Relaxed structures from a DFT study of these cases:
- an O vacancy near the interface of amorphous Al2O3 on amorphous InGa3Zn2O8
- an O vacancy with added H near the interface of amorphous Al2O3 on amorphous InGa3Zn2O8

They can include metastable forms and reference structures, such as a clean host or a free molecule. Learned potentials proposed many of the starting structures, and made any amorphous part.

A periodic cell (Al52Ga30HIn10O157Zn20, charge +3), relaxed in HSE06:
270
Lattice="11 0 0 0 11 0 0 0 25.3497" pbc="T T T"
Ga 8.305 3.942 0.23
O 7.874 9.401 0.193
O 0.288 9.914 0.293
In 2.533 3.859 0.372
O 5.505 7.134 0.369
Zn 7.474 0.324 0.632
Zn 3.629 0.661 0.672
Ga 5.526 5.238 0.893
Ga 9.578 9.112 0.93
Ga 3.414 7.287 0.962
O 3.669 5.425 1.106
O 8.899 5.519 1.065
O 5.866 3.237 1.162
In 10.956 6.195 1.24
O 1.51 7.711 1.183
O 8.979 2.897 1.611
O 0.367 1.024 1.742
O 3.014 2.293 1.659
Zn 10.915 2.9 1.668
O 3.269 10.132 1.763
Zn 1.439 9.649 1.913
O 8.972 10.551 2.15
O 6.266 0.38 2.17
O 0.704 4.501 2.346
O 9.837 7.8 2.314
Ga 6.023 2.123 2.587
O 5.966 5.562 2.715
Zn 8.249 6.438 2.696
O 3.941 7.783 2.698
O 7.171 8.044 2.91
Ga 10.302 0.389 3.104
Zn 8.626 3.715 3.271
Ga 5.596 7.31 3.349
Ga 2.794 2.018 3.438
In 7.266 10.018 3.432
Ga 3.832 9.935 3.471
O 0.339 9.825 3.591
O 4.624 2.565 3.819
Zn 4.721 4.613 3.829
O 7.244 2.463 3.931
O 0.867 6.733 3.897
Ga 10.628 8.083 3.974
Ga 1.222 4.831 4.078
O 2.823 0.375 4.173
Zn 2.727 7.149 4.168
O 9.976 1.783 4.292
O 8.614 5.296 4.272
O 5.404 9.743 4.38
O 1.734 2.969 4.558
O 3.069 5.25 4.639
O 2.925 8.898 4.944
O 8.493 10.653 5.027
Zn 1.551 10.302 5.121
Ga 8.26 1.508 5.169
O 5.199 7.201 5.157
Ga 5.415 2.493 5.531
O 5.825 4.292 5.572
O 9.923 8.005 5.64
Zn 10.646 2.888 5.845
O 0.463 4.673 5.812
Ga 4.553 8.791 5.924
O 6.593 1.233 6.163
In 7.701 5.036 6.152
Zn 4.676 5.851 6.386
O 8.711 2.843 6.459
In 2.354 3.825 6.51
Zn 10.648 6.302 6.56
O 3.977 2.427 6.705
O 0.477 10.25 6.693
In 9.007 9.547 6.752
O 4.416 10.393 6.93
O 6.987 9.178 7.253
Ga 6.174 10.805 7.273
O 0.846 2.435 7.484
O 9.093 5.667 7.463
O 1.203 7.014 7.494
Zn 1.4 0.57 7.72
O 3.534 5.042 7.728
O 6.2 5.969 7.655
O 4.096 7.963 7.692
Ga 0.718 8.7 7.79
O 8.708 0.251 8.337
In 7.913 2.21 8.335
Ga 4.309 1.878 8.413
O 9.98 8.767 8.483
Ga 3.703 9.684 8.561
O 6 1.095 8.677
Zn 2.739 6.63 8.691
O 3.024 0.68 8.839
In 6.053 7.763 8.754
Ga 5.314 4.778 8.91
O 1.91 9.464 8.909
O 7.002 3.922 9.037
Zn 8.661 5.029 9.193
Ga 0.255 2.678 9.258
O 9.493 3.08 9.605
O 4.373 3.242 9.629
O 5.232 9.535 9.603
O 0.113 0.861 9.865
O 1.479 3.911 9.893
Ga 9.348 7.873 9.944
O 4.718 6.215 9.975
O 7.614 7.358 10.042
Ga 9.455 10.928 10.003
Zn 1.809 10.995 10.338
Zn 5.969 0.101 10.367
O 9.818 6.152 10.456
O 1.887 6.868 10.615
Ga 2.993 3.325 10.836
O 8.029 0.726 11.102
O 9.75 9.4 11.057
In 0.572 5.385 11.224
O 2.812 9.769 11.362
O 2.451 1.699 11.529
In 9.143 2.59 11.743
Zn 7.898 6.148 11.707
Ga 4.429 6.186 11.792
Ga 2.095 8.213 11.864
O 5.382 0.685 12.102
O 10.949 3.561 12.101
O 3.592 4.504 12.137
O 8.075 4.295 12.246
Zn 3.636 0.074 12.508
O 6.087 6.644 12.469
Ga 7.042 0.584 12.812
Ga 1.131 1.536 12.841
O 10.346 1.101 12.915
O 3.487 7.434 12.859
Ga 9.838 9.052 12.915
O 8.54 7.727 12.977
O 0.585 8.326 13.074
O 0.542 5.677 13.387
Ga 6.795 7.978 13.507
O 2.018 0.084 13.589
O 7.975 1.896 13.692
O 6.931 9.928 13.743
Zn 4.122 3.812 13.868
Al 0.108 4.05 13.852
Al 7.777 3.969 13.962
O 1.393 2.836 14.076
O 5.995 3.976 14.189
Al 0.583 7.096 14.377
O 9.649 10.031 14.519
O 9.52 3.79 14.603
Al 3.716 7.489 14.64
Ga 9.575 1.068 14.668
O 7.658 5.631 14.896
O 4.068 5.728 14.927
O 5.771 7.522 15.041
O 3.466 9.268 15.075
Al 5.856 5.517 15.154
Al 2.133 10.521 15.209
O 2.053 6.948 15.305
Al 7.437 10.02 15.44
O 10.262 7.383 15.51
O 3.211 3.552 15.659
Al 2.422 5.256 15.769
Al 1.553 2.558 15.858
O 0.792 4.374 15.911
O 8.247 0.44 16.003
O 10.67 1.933 16.029
Al 8.659 6.642 16.005
O 2.43 1.02 16.088
O 8.173 8.529 16.091
Al 10.108 9.091 16.082
O 0.81 9.709 16.074
Al 9.931 3.658 16.411
O 5.925 9.839 16.432
Al 4.232 9.418 16.653
O 5.724 4.57 16.793
O 8.149 3.031 16.898
O 9.202 5.236 16.988
Al 6.357 8.074 16.956
Al 4.202 3.8 17.108
O 7.183 6.519 17.241
O 4.453 7.758 17.23
H 6.151 0.245 17.421
Al 7.428 4.612 17.369
Al 8.104 1.401 17.464
O 2.926 5.228 17.578
O 3.09 10.245 17.591
O 1.68 2.634 17.788
Al 1.359 9.641 17.806
O 4.296 2.306 17.948
Al 2.811 1.079 17.958
O 6.515 0.865 18.084
O 10.381 9.156 18.093
O 10.466 3.512 18.235
O 1.67 7.956 18.224
Al 3.181 7.022 18.253
Al 1.302 4.325 18.41
O 1.06 0.257 18.538
O 9.452 0.889 18.495
Al 0.041 1.829 18.489
O 0.356 5.774 18.554
O 6.943 8.557 18.583
Al 9.651 5.11 18.934
Al 10.986 7.456 18.973
O 7.712 4.816 19.116
Al 7.494 6.894 19.052
O 9.237 6.929 19.11
Al 5.211 1.584 19.337
Al 9.588 10.303 19.334
O 3.537 0.809 19.698
O 4.755 9.182 19.77
O 3.64 6.712 19.894
Al 6.442 9.73 19.858
O 2.017 4.244 20.1
O 6.161 6.427 20.135
O 0.602 1.92 20.209
O 6.169 2.878 20.185
O 8.145 10.135 20.248
Al 1.099 0.183 20.448
O 5.965 0.43 20.522
Al 6.356 4.666 20.527
O 2.088 9.688 20.503
O 9.976 4.769 20.66
O 0.347 7.479 20.702
Al 3.765 10.272 20.724
O 10.558 10.378 20.769
Al 3.074 5.439 20.923
Al 5.048 7.669 20.901
Al 1.405 3.018 21.26
O 4.52 4.529 21.39
Al 6.813 1.719 21.522
O 6.494 8.748 21.454
Al 0.195 5.833 21.577
Al 1.811 8.166 21.579
O 8.456 2.405 21.938
O 3.631 8.409 21.927
O 7.36 4.892 22.028
O 1.946 6.253 21.997
Al 7.856 9.703 21.96
Al 9.04 4.25 22.103
O 1.163 0.423 22.233
O 2.791 2.454 22.247
O 0.509 3.972 22.404
O 4.045 10.982 22.437
Al 4.283 3.308 22.625
Al 10.775 10.243 22.601
O 7.223 0.185 22.793
O 5.756 2.368 22.831
O 9.909 5.995 22.822
O 5.211 6.687 22.815
O 9.282 9.099 22.767
Al 2.613 0.836 23.034
O 0.927 8.868 23.055
Al 6.653 5.855 23.336
Al 4.292 8.024 23.506
Al 5.516 10.916 23.467
Al 8.797 1.739 23.558
Al 9.368 7.482 23.554
O 10.13 0.587 23.885
O 9.361 3.624 23.94
O 7.665 7.18 23.954
Al 0.123 3.987 24.086
O 5.51 9.231 24.064
O 4.152 3.497 24.376
O 2.958 8.002 24.629
O 2.197 0.551 24.682
Al 5.796 2.613 24.739
O 6.655 4.658 24.721
Al 1.125 8.407 24.795
O 5.228 0.88 24.919
O 7.612 1.988 24.867
O 0.976 5.181 25.016
O 10.354 7.72 24.998
Al 6.673 8.252 24.996
O 0.646 2.627 25.087
Al 0.504 0.769 25.246

A periodic cell (Al52Ga30HIn10O157Zn20, charge +3), relaxed in HSE06:
270
Lattice="11 0 0 0 11 0 0 0 25.3497" pbc="T T T"
Ga 8.379 3.938 0.215
O 7.872 9.387 0.212
O 0.281 9.91 0.272
In 2.536 3.902 0.414
O 5.595 7.185 0.629
Zn 7.512 0.328 0.711
Zn 3.617 0.685 0.678
Ga 9.584 9.104 0.923
Ga 5.544 5.235 0.957
Ga 3.462 7.333 0.969
O 3.691 5.467 1.12
O 8.955 5.493 1.141
O 5.8 3.202 1.204
In 10.989 6.198 1.235
O 1.53 7.72 1.171
O 9.002 2.864 1.591
Zn 10.938 2.892 1.632
O 0.359 1.009 1.729
O 2.982 2.301 1.67
O 3.296 10.119 1.74
Zn 1.453 9.686 1.871
O 6.264 0.366 2.221
O 8.964 10.552 2.153
O 0.766 4.475 2.319
O 9.863 7.81 2.315
Ga 6.029 2.117 2.631
Zn 8.297 6.435 2.74
O 3.947 7.807 2.744
O 5.979 5.516 2.792
Ga 10.289 0.407 3.1
O 7.229 8.01 3.072
Zn 8.669 3.715 3.238
Ga 2.805 2.011 3.445
Ga 5.613 7.281 3.352
Ga 3.867 9.874 3.444
In 7.274 10.006 3.476
O 0.354 9.843 3.554
O 7.284 2.496 3.919
O 4.622 2.559 3.865
Zn 4.748 4.598 3.92
O 0.881 6.705 3.878
Ga 10.684 8.094 3.953
Ga 1.22 4.794 4.07
O 2.901 0.356 4.15
Zn 2.747 7.109 4.21
O 9.983 1.796 4.302
O 8.665 5.263 4.301
O 5.409 9.718 4.423
O 1.736 2.926 4.589
O 3.053 5.203 4.666
O 2.921 8.87 4.968
Zn 1.579 10.305 5.026
O 8.534 10.673 5.019
Ga 8.251 1.528 5.176
O 5.156 7.161 5.166
Ga 5.338 2.442 5.595
O 5.816 4.225 5.685
O 10.094 8.103 5.672
O 0.455 4.651 5.806
Zn 10.673 2.848 5.861
Ga 4.542 8.772 5.936
O 6.553 1.173 6.077
In 7.756 4.933 6.161
O 8.701 2.828 6.507
In 2.378 3.891 6.508
Zn 4.752 5.864 6.478
Zn 10.686 6.31 6.537
O 0.729 10.359 6.707
O 3.894 2.317 6.777
In 9.07 9.597 6.751
O 4.412 10.376 6.983
Ga 6.187 10.794 7.243
O 7.062 9.204 7.271
Zn 1.859 0.71 7.434
O 9.116 5.724 7.438
O 1.291 7.006 7.402
O 0.931 2.426 7.492
Ga 0.848 8.723 7.632
O 6.292 5.943 7.713
O 4.221 7.94 7.731
O 3.561 5.042 7.76
O 8.989 0.279 8.186
O 10.144 8.813 8.438
Ga 4.395 1.829 8.488
In 8.009 2.157 8.458
O 6.087 1.069 8.658
Zn 2.762 6.641 8.69
Ga 3.832 9.644 8.656
In 6.158 7.784 8.761
O 2.048 9.269 8.887
O 3.081 0.649 8.961
Ga 5.458 4.778 8.979
O 7.121 3.91 9.152
Zn 8.783 5.018 9.161
Ga 0.355 2.622 9.255
O 9.633 3.147 9.573
O 4.488 3.242 9.631
O 5.374 9.566 9.668
O 1.543 3.889 9.915
Ga 9.49 7.913 9.869
Ga 9.562 10.965 9.924
O 4.793 6.179 10.024
O 7.735 7.509 10.039
O 0.204 0.934 10.169
Zn 1.666 10.702 10.152
O 9.891 6.192 10.41
Zn 6.247 0.112 10.478
O 1.917 6.778 10.634
O 8.129 0.946 10.657
Ga 3.106 3.413 10.793
O 9.859 9.45 11.024
In 0.552 5.303 11.192
O 2.776 9.692 11.308
In 8.964 2.589 11.687
Zn 7.901 6.35 11.676
O 2.596 1.951 11.801
Ga 4.474 6.184 11.835
Ga 2.093 8.134 11.865
O 5.27 0.708 12.025
O 10.93 3.413 12.126
O 3.72 4.477 12.194
O 8.208 4.5 12.191
Zn 3.462 0.164 12.273
O 6.098 6.843 12.402
Ga 0.883 1.625 12.629
O 3.481 7.396 12.879
Ga 9.857 9.101 12.882
O 10.073 1.175 13.029
O 8.459 7.904 13.007
O 0.582 8.294 13.094
O 1.671 0.038 13.332
O 0.463 5.632 13.317
Ga 6.683 8.24 13.428
Ga 6.171 1.096 13.533
O 7.485 2.37 13.564
Zn 3.439 3.134 13.596
O 6.769 10.175 13.841
Al 0.142 4.024 13.889
Al 8 4.072 13.863
O 1.416 2.775 14.031
Al 0.563 7.018 14.355
O 4.85 1.885 14.635
O 9.559 3.776 14.639
O 9.691 9.975 14.552
O 7.499 5.563 14.725
Al 3.715 7.481 14.651
Ga 9.718 0.883 14.81
Al 1.94 10.378 14.893
O 5.735 7.662 14.986
O 3.372 9.298 14.986
O 4.182 5.761 15.062
O 2.057 6.872 15.229
H 3.328 1.176 15.257
Al 5.871 5.811 15.498
O 10.21 7.31 15.47
Al 7.353 10.05 15.493
O 3.177 3.521 15.64
O 2.466 0.969 15.681
O 0.783 4.341 15.837
Al 2.569 5.23 15.834
Al 1.524 2.591 15.856
Al 8.562 6.613 15.88
O 8.241 0.474 15.968
O 10.754 1.886 16.045
O 0.755 9.735 16.027
O 8.124 8.5 16.076
Al 10.06 9.008 16.097
Al 4.747 2.864 16.159
Al 9.932 3.617 16.44
O 5.921 4.159 16.37
O 5.864 9.846 16.428
Al 4.162 9.536 16.573
O 9.055 5.202 16.893
Al 6.242 8.138 16.936
O 8.227 2.894 17.038
O 6.861 6.422 17.004
O 4.327 7.846 17.136
Al 7.412 4.434 17.345
O 3.033 10.385 17.513
Al 8.068 1.25 17.578
O 4.474 1.964 17.624
O 2.686 5.418 17.581
O 1.739 2.564 17.731
Al 1.335 9.722 17.739
O 10.313 9.171 18.034
Al 2.875 1.113 18.092
O 10.528 3.537 18.202
Al 3.052 7.075 18.157
O 1.587 8.059 18.189
O 6.673 0.581 18.37
Al 1.343 4.419 18.361
O 9.53 0.864 18.491
Al 0.078 1.841 18.515
O 0.26 5.808 18.525
O 6.879 8.481 18.543
O 1.077 0.266 18.579
Al 9.613 5.136 18.931
Al 10.931 7.496 18.931
O 7.619 4.894 19.041
O 9.152 6.945 19.017
Al 7.412 6.849 19.055
Al 5.345 1.548 19.219
Al 9.617 10.299 19.341
O 4.758 9.402 19.621
Al 6.479 9.988 19.578
O 3.594 1.008 19.718
O 3.602 6.818 19.779
O 6.149 2.926 20.115
O 2.008 4.293 20.059
O 6.072 6.454 20.141
O 0.641 1.941 20.219
O 8.147 10.136 20.21
Al 1.107 0.196 20.509
Al 6.232 4.706 20.576
O 9.904 4.775 20.642
O 0.343 7.54 20.641
Al 5 7.874 20.615
O 2.227 9.808 20.586
O 5.859 0.478 20.659
Al 3.908 10.503 20.724
Al 3.072 5.528 20.84
O 10.592 10.338 20.763
Al 1.421 3.08 21.253
O 4.477 4.579 21.369
O 6.406 8.775 21.369
Al 6.727 1.833 21.51
Al 0.168 5.878 21.538
Al 1.852 8.208 21.543
O 1.927 6.296 21.923
O 3.716 8.276 21.871
Al 7.779 9.66 21.892
O 8.398 2.385 21.97
O 7.312 4.896 22.03
Al 9.011 4.26 22.138
O 1.114 0.454 22.282
O 2.778 2.487 22.262
O 0.496 4.031 22.373
O 4.027 10.988 22.499
Al 10.748 10.214 22.609
Al 4.244 3.391 22.669
O 9.883 6.074 22.741
O 9.228 9.088 22.714
O 7.245 0.159 22.842
O 5.739 2.469 22.842
O 0.935 8.863 23.031
Al 2.585 0.863 23.064
O 5.123 6.442 23.28
Al 6.675 5.784 23.44
Al 8.586 1.436 23.484
Al 9.348 7.501 23.548
Al 4.307 7.936 23.477
Al 5.503 10.857 23.516
O 10.061 0.506 23.872
O 9.35 3.789 23.935
O 7.67 7.146 23.999
Al 0.115 3.986 24.065
O 5.521 9.164 24.052
O 4.129 3.491 24.42
O 2.982 8.037 24.623
O 2.176 0.555 24.704
Al 5.789 2.616 24.778
O 6.701 4.608 24.822
Al 1.144 8.403 24.779
O 5.219 0.874 24.919
O 7.607 1.947 24.874
O 0.598 2.607 25.048
O 0.987 5.17 25.003
O 10.361 7.72 24.981
Al 6.67 8.217 25.038
Al 0.468 0.765 25.224

A periodic cell (Al52Ga30HIn10O157Zn20, charge +1), relaxed in HSE06:
270
Lattice="11 0 0 0 11 0 0 0 25.3497" pbc="T T T"
Ga 8.396 3.946 0.216
O 7.889 9.393 0.206
O 0.293 9.927 0.278
In 2.551 3.909 0.403
Zn 7.549 0.338 0.692
Zn 3.617 0.691 0.655
O 5.63 7.207 0.668
Ga 5.561 5.259 0.94
Ga 9.597 9.111 0.923
Ga 3.451 7.344 0.977
O 3.704 5.48 1.109
O 8.963 5.507 1.134
O 5.798 3.205 1.19
In 10.992 6.212 1.229
O 1.529 7.739 1.177
O 9.001 2.875 1.602
O 0.354 1.014 1.746
O 2.978 2.307 1.66
Zn 10.944 2.902 1.654
O 3.276 10.15 1.746
Zn 1.434 9.713 1.903
O 8.978 10.564 2.142
O 6.276 0.366 2.174
O 0.757 4.502 2.327
O 9.871 7.818 2.314
Ga 6.029 2.108 2.606
O 3.939 7.826 2.736
O 5.982 5.526 2.778
Zn 8.302 6.421 2.753
Ga 10.284 0.411 3.132
O 7.244 8.011 3.082
Zn 8.67 3.673 3.279
Ga 5.613 7.299 3.323
Ga 2.797 2.013 3.439
Ga 3.83 9.905 3.458
In 7.269 10.016 3.452
O 0.349 9.853 3.6
O 4.624 2.541 3.838
O 7.262 2.454 3.93
Zn 4.739 4.583 3.872
O 0.9 6.738 3.894
Ga 10.672 8.1 3.966
Ga 1.235 4.828 4.072
O 2.825 0.363 4.154
Zn 2.764 7.144 4.224
O 9.969 1.831 4.308
O 8.659 5.244 4.306
O 5.4 9.756 4.378
O 1.741 2.966 4.558
O 3.075 5.232 4.649
O 2.925 8.909 4.98
O 8.561 10.668 4.971
O 5.144 7.208 5.139
Zn 1.567 10.318 5.139
Ga 8.252 1.511 5.211
Ga 5.407 2.45 5.554
O 5.83 4.252 5.607
O 9.98 8.019 5.641
O 0.469 4.685 5.804
Zn 10.608 2.927 5.891
Ga 4.573 8.822 5.934
O 6.577 1.161 6.106
In 7.723 4.973 6.177
Zn 4.705 5.857 6.386
O 8.676 2.847 6.515
In 2.37 3.823 6.5
Zn 10.664 6.31 6.559
O 3.974 2.41 6.726
In 9.044 9.556 6.714
O 0.512 10.253 6.718
O 4.463 10.412 6.956
O 7.018 9.159 7.217
Ga 6.229 10.802 7.329
O 0.865 2.478 7.482
O 9.097 5.713 7.461
O 1.203 7.017 7.529
O 6.217 5.972 7.646
O 3.542 5.052 7.714
O 4.136 7.998 7.718
Zn 1.386 0.602 7.755
Ga 0.746 8.713 7.82
O 8.786 0.236 8.101
Ga 4.344 1.862 8.432
In 7.955 2.185 8.495
O 10.005 8.828 8.547
Ga 3.77 9.727 8.606
O 6.036 1.119 8.684
Zn 2.767 6.651 8.703
In 6.082 7.795 8.733
O 3.043 0.679 8.853
Ga 5.319 4.79 8.897
O 1.97 9.436 8.925
O 6.998 3.948 9.076
Zn 8.639 5.082 9.189
Ga 0.255 2.715 9.255
O 9.534 3.196 9.574
O 4.366 3.253 9.623
O 5.353 9.632 9.607
O 0.163 0.84 9.717
Ga 9.514 10.888 9.805
O 1.473 3.925 9.94
O 4.673 6.255 9.913
O 7.607 7.315 10.018
Ga 9.32 7.885 9.98
Zn 1.82 10.976 10.326
Zn 6.221 0.162 10.498
O 9.764 6.166 10.534
O 8.141 0.949 10.591
O 1.854 6.848 10.643
Ga 2.997 3.322 10.835
O 9.677 9.438 11.059
In 0.515 5.359 11.242
O 2.815 9.74 11.351
O 2.384 1.713 11.514
Ga 4.419 6.269 11.721
In 8.969 2.517 11.772
Zn 7.89 6.078 11.793
Ga 2.054 8.207 11.878
O 5.343 0.759 12.106
O 10.761 3.552 12.107
O 3.644 4.553 12.077
Zn 3.594 0.113 12.446
O 7.828 4.2 12.364
O 6.069 6.721 12.388
Ga 1.05 1.513 12.829
O 3.478 7.432 12.849
O 10.27 1.058 12.914
Ga 9.782 9.052 12.91
O 8.509 7.692 13.016
O 0.544 8.302 13.074
O 0.454 5.645 13.37
O 1.954 0.048 13.522
Ga 6.738 8.051 13.454
Ga 6.293 0.849 13.66
O 7.892 1.85 13.729
Zn 4.197 4.008 13.779
O 6.894 9.921 13.766
Al 0.008 4.024 13.855
O 1.314 2.832 14.028
Al 7.642 3.801 14.095
Al 0.58 7.048 14.37
O 9.611 9.977 14.534
O 5.843 3.34 14.582
Al 3.74 7.489 14.623
Ga 9.521 1.009 14.67
O 9.434 3.784 14.66
H 5.355 0.835 14.912
O 7.473 5.505 14.903
O 4.202 5.731 14.987
O 5.756 7.601 15.025
O 3.454 9.268 15.034
Al 2.107 10.5 15.146
O 2.097 6.868 15.212
Al 7.44 9.974 15.444
O 10.246 7.312 15.505
O 3.263 3.518 15.551
Al 5.866 5.832 15.658
Al 1.544 2.58 15.81
Al 2.518 5.201 15.827
O 0.81 4.349 15.891
Al 8.612 6.571 15.928
O 8.262 0.384 16.035
O 2.384 1.019 15.989
O 10.651 1.916 16.001
O 0.79 9.684 16.023
O 8.172 8.461 16.103
Al 10.087 9.038 16.086
Al 4.897 3.092 16.18
Al 9.903 3.593 16.44
O 5.954 9.809 16.433
Al 4.262 9.467 16.598
O 5.744 4.463 16.887
O 8.092 2.91 17.007
O 9.099 5.187 16.98
Al 6.383 8.173 17.006
O 7.011 6.503 17.15
O 4.44 7.788 17.192
O 4.583 1.981 17.486
Al 7.421 4.491 17.463
O 3.078 10.271 17.508
Al 8.071 1.248 17.561
O 2.722 5.421 17.562
O 1.737 2.644 17.748
Al 1.353 9.696 17.741
Al 2.908 1.117 17.807
O 10.337 9.166 18.05
O 10.473 3.512 18.218
Al 3.101 7.06 18.157
O 1.621 8.033 18.202
Al 1.38 4.403 18.335
O 6.691 0.589 18.398
O 1.083 0.256 18.543
O 9.528 0.884 18.504
Al 0.107 1.844 18.482
O 0.305 5.788 18.558
O 6.987 8.559 18.612
Al 10.975 7.487 18.942
Al 9.663 5.118 18.952
Al 5.337 1.598 19.135
Al 7.479 6.889 19.073
O 9.217 6.944 19.082
O 7.691 4.904 19.153
Al 9.627 10.312 19.333
O 3.615 1.024 19.535
O 4.821 9.425 19.637
Al 6.52 10.071 19.562
O 3.628 6.836 19.792
O 6.141 2.962 20.086
O 2.04 4.31 20.062
O 6.114 6.501 20.144
O 0.656 1.943 20.203
O 8.166 10.205 20.261
Al 1.137 0.203 20.453
Al 6.276 4.747 20.551
Al 5.036 7.91 20.627
O 2.286 9.838 20.58
Al 3.951 10.6 20.64
O 5.828 0.53 20.654
O 9.963 4.765 20.673
O 0.399 7.546 20.654
O 10.632 10.322 20.74
Al 3.096 5.544 20.841
Al 1.445 3.082 21.226
O 4.514 4.62 21.381
Al 6.715 1.884 21.469
Al 0.214 5.881 21.545
Al 1.899 8.224 21.538
O 6.418 8.774 21.461
O 1.961 6.295 21.949
O 3.74 8.245 21.888
Al 7.798 9.668 21.91
O 8.393 2.396 21.963
O 7.335 4.916 22.036
Al 9.027 4.267 22.135
O 1.127 0.468 22.25
O 2.818 2.479 22.224
O 0.556 4.017 22.392
O 4.04 10.995 22.464
Al 10.781 10.227 22.577
Al 4.259 3.411 22.652
O 9.261 9.1 22.714
O 5.759 2.5 22.833
O 9.927 6.086 22.752
O 7.253 0.154 22.865
Al 2.598 0.861 23.032
O 0.969 8.886 23.032
Al 6.7 5.794 23.444
O 5.141 6.441 23.371
Al 8.576 1.425 23.463
Al 9.374 7.514 23.541
Al 4.32 7.939 23.491
Al 5.506 10.852 23.492
O 10.072 0.522 23.859
O 9.366 3.808 23.932
O 7.696 7.157 24.002
Al 0.131 3.993 24.065
O 5.512 9.177 24.087
O 4.134 3.503 24.406
O 2.992 8.052 24.637
O 2.175 0.575 24.68
Al 5.795 2.622 24.762
O 6.723 4.617 24.827
Al 1.158 8.43 24.781
O 5.209 0.888 24.886
O 7.619 1.957 24.865
O 1.001 5.177 25.01
O 10.379 7.737 24.98
Al 6.682 8.223 25.037
O 0.594 2.619 25.07
Al 0.47 0.779 25.222
